Relaxed structures from a DFT study of one Y atom on free-standing graphene with a divacancy whose 4 rim atoms are replaced by N and O in turn

They can include metastable forms and reference structures, such as a clean host or a free molecule. Learned potentials proposed many of the starting structures, and made any amorphous part.

A slab (C66N2O2Y, net moment 1 μB), relaxed in r2SCAN+rVV10:
71
Lattice="14.7285 0 0 -7.3642 12.7552 0 0 0 14" pbc="T T F"
O -0.588 1.837 6.271
N 1.856 0.408 6.495
C 4.278 0.359 6.517
C 6.748 0.35 6.537
C 1.852 1.781 6.472
C 4.297 1.784 6.514
C 6.761 1.766 6.547
C 0.648 2.53 6.471
C 3.08 2.505 6.513
C 5.528 2.478 6.536
C 12.898 2.513 6.482
C -1.827 3.899 6.507
C 0.624 3.932 6.488
C 3.073 3.911 6.527
C -0.602 4.632 6.477
C 1.848 4.625 6.52
C 4.303 4.607 6.549
C -0.617 6.036 6.507
C 1.837 6.037 6.529
C -1.85 6.746 6.543
C 0.61 6.745 6.521
C 0.602 8.157 6.537
C -0.628 8.867 6.542
C -0.633 10.281 6.542
C -1.871 10.991 6.545
C 0.602 10.982 6.548
C -4.329 12.45 6.54
C -1.853 12.402 6.531
C 0.617 12.397 6.547
C 9.22 0.345 6.564
C 11.726 1.729 6.574
C 9.232 1.757 6.578
C 7.993 2.468 6.572
C 10.472 2.452 6.581
C 5.528 3.893 6.557
C 7.988 3.882 6.591
C 10.452 3.875 6.581
C 6.757 4.593 6.591
C 9.215 4.589 6.601
C 11.664 4.602 6.565
C -3.071 6.024 6.572
C 4.295 6.018 6.567
C 6.749 6.004 6.625
C 9.209 6.004 6.629
C 3.066 6.731 6.553
C 5.522 6.712 6.61
C 10.428 6.728 6.61
C 3.057 8.142 6.569
C 5.509 8.124 6.641
C -4.308 8.152 6.623
C -1.856 8.161 6.555
C 4.288 8.837 6.613
C -3.094 8.875 6.588
C 1.833 8.855 6.557
C 4.287 10.244 6.644
C -3.114 10.295 6.58
C 1.836 10.271 6.57
C -4.369 11.016 6.615
C 3.066 10.962 6.611
C 3.089 12.386 6.602
C 11.699 0.293 6.653
C 7.975 6.716 6.662
C 7.962 8.118 6.716
C 6.733 8.822 6.715
C 9.183 8.855 6.696
C -5.548 10.245 6.715
C 5.514 10.959 6.735
C 6.701 10.212 6.77
N 5.51 12.335 6.818
O 7.932 10.908 6.939
Y 0.054 0.248 7.729

A slab (C66N2O2Y), relaxed in r2SCAN+rVV10:
71
Lattice="14.7285 0 0 -7.3642 12.7552 0 0 0 14" pbc="T T F"
O -1.179 2.05 5.95
Y 0.054 0.535 6.784
C 12.762 2.531 6.873
C 11.65 1.749 7.325
C -1.847 3.893 7.332
C 11.668 0.311 7.438
N 5.485 12.365 7.431
C -0.6 4.561 7.542
C 11.665 4.597 7.542
O 7.945 10.945 7.486
C 10.443 2.465 7.583
C 10.438 3.887 7.595
C -3.064 6.018 7.645
C 4.293 10.255 7.647
C 6.719 10.25 7.582
C 5.512 10.991 7.557
C 3.073 12.386 7.621
C 9.217 0.347 7.715
C 9.224 1.763 7.726
C 9.219 4.605 7.7
C -0.608 5.982 7.653
C 9.214 6.024 7.704
C -1.838 6.719 7.654
C 7.983 6.74 7.721
C 10.435 6.736 7.691
C -1.844 8.142 7.719
C 5.518 8.145 7.725
C 7.971 8.145 7.672
C -4.298 8.16 7.71
C 4.292 8.846 7.718
C -3.079 8.87 7.737
C 6.739 8.857 7.664
C 9.192 8.873 7.675
C -5.545 10.274 7.669
C 1.839 10.259 7.745
C 3.064 10.966 7.675
C 8.005 2.48 7.817
C 0.634 3.829 7.779
C 7.996 3.898 7.791
C 6.771 4.614 7.838
C 1.845 6.004 7.806
C 4.309 6.027 7.843
C 6.758 6.026 7.783
C 0.614 6.708 7.753
C 3.07 6.721 7.811
C 5.533 6.733 7.789
C 0.609 8.127 7.764
C 3.063 8.135 7.766
C -0.619 8.847 7.758
C 1.836 8.84 7.764
C -3.099 10.291 7.795
C -0.624 10.266 7.8
C -4.351 11.022 7.794
C -1.855 10.982 7.837
C 0.61 10.974 7.784
C 0.626 12.391 7.797
C 6.767 0.351 7.873
C 6.783 1.77 7.891
C 0.678 2.423 7.938
C 5.568 2.49 7.948
C 5.55 3.908 7.915
C 1.848 4.587 7.864
C 4.324 4.62 7.916
C -1.827 12.399 7.899
C -4.295 12.462 7.937
N 1.936 0.423 8.018
C 4.325 0.367 7.966
C 1.934 1.808 8.05
C 4.351 1.788 7.998
C 3.147 2.513 8.013
C 3.099 3.914 7.952

A slab (C66N2O2Y), relaxed in r2SCAN+rVV10:
71
Lattice="14.7285 0 0 -7.3642 12.7552 0 0 0 14" pbc="T T F"
O 7.352 10.675 5.777
C 6.489 10.137 6.618
N 5.374 12.303 7.04
C 5.349 10.916 7.067
C 6.684 8.845 7.223
Y 7.607 12.148 7.279
C 11.673 0.285 7.435
C 7.963 8.205 7.462
C 4.223 10.233 7.549
C 11.753 1.73 7.626
C 7.985 6.787 7.622
C 5.499 8.15 7.582
C 10.498 2.469 7.712
C 6.766 6.054 7.722
C 9.22 6.058 7.718
C 4.261 8.837 7.68
C 9.183 8.956 7.702
C 3.034 10.972 7.715
C 3.063 12.391 7.65
C 9.225 0.365 7.8
O -0.533 1.801 7.843
C 9.252 1.783 7.772
C 8.022 2.503 7.847
C 12.947 2.483 7.76
C -1.803 3.889 7.849
C 8.011 3.922 7.802
C 10.471 3.897 7.754
C 6.781 4.642 7.833
C 9.234 4.63 7.755
C 11.687 4.611 7.802
C -3.059 6.042 7.839
C 5.531 6.75 7.78
C 10.439 6.772 7.771
C -4.315 8.203 7.81
C 4.313 6.049 7.948
C -1.841 6.753 7.938
C 3.052 8.148 7.898
C 1.823 10.278 7.903
C -5.568 10.366 7.916
C 0.632 12.419 7.929
C 6.776 0.382 7.999
C 6.79 1.8 7.96
C 0.672 2.522 8.032
C 5.564 2.52 8.03
C 0.644 3.916 8.034
C 5.558 3.936 7.967
C -0.59 4.624 7.961
C 4.331 4.641 8.019
C -0.609 6.031 7.991
C 0.617 6.746 8.039
C 3.072 6.743 7.987
C -1.853 8.172 7.983
C 0.605 8.159 8.026
C -3.086 8.899 7.951
C -0.623 8.876 8.026
C 1.829 8.862 7.96
C -3.078 10.318 8.035
C -0.619 10.295 8.028
C 0.61 11.001 7.968
C 4.333 0.4 8.143
C 4.339 1.82 8.128
C 3.111 2.534 8.146
C 3.102 3.939 8.097
C 1.868 4.63 8.084
C 1.847 6.041 8.055
C -4.325 11.024 8.072
C -1.841 11.012 8.06
C -1.816 12.43 8.077
N 1.936 0.439 8.223
C 1.891 1.804 8.156
C -4.267 12.479 8.18
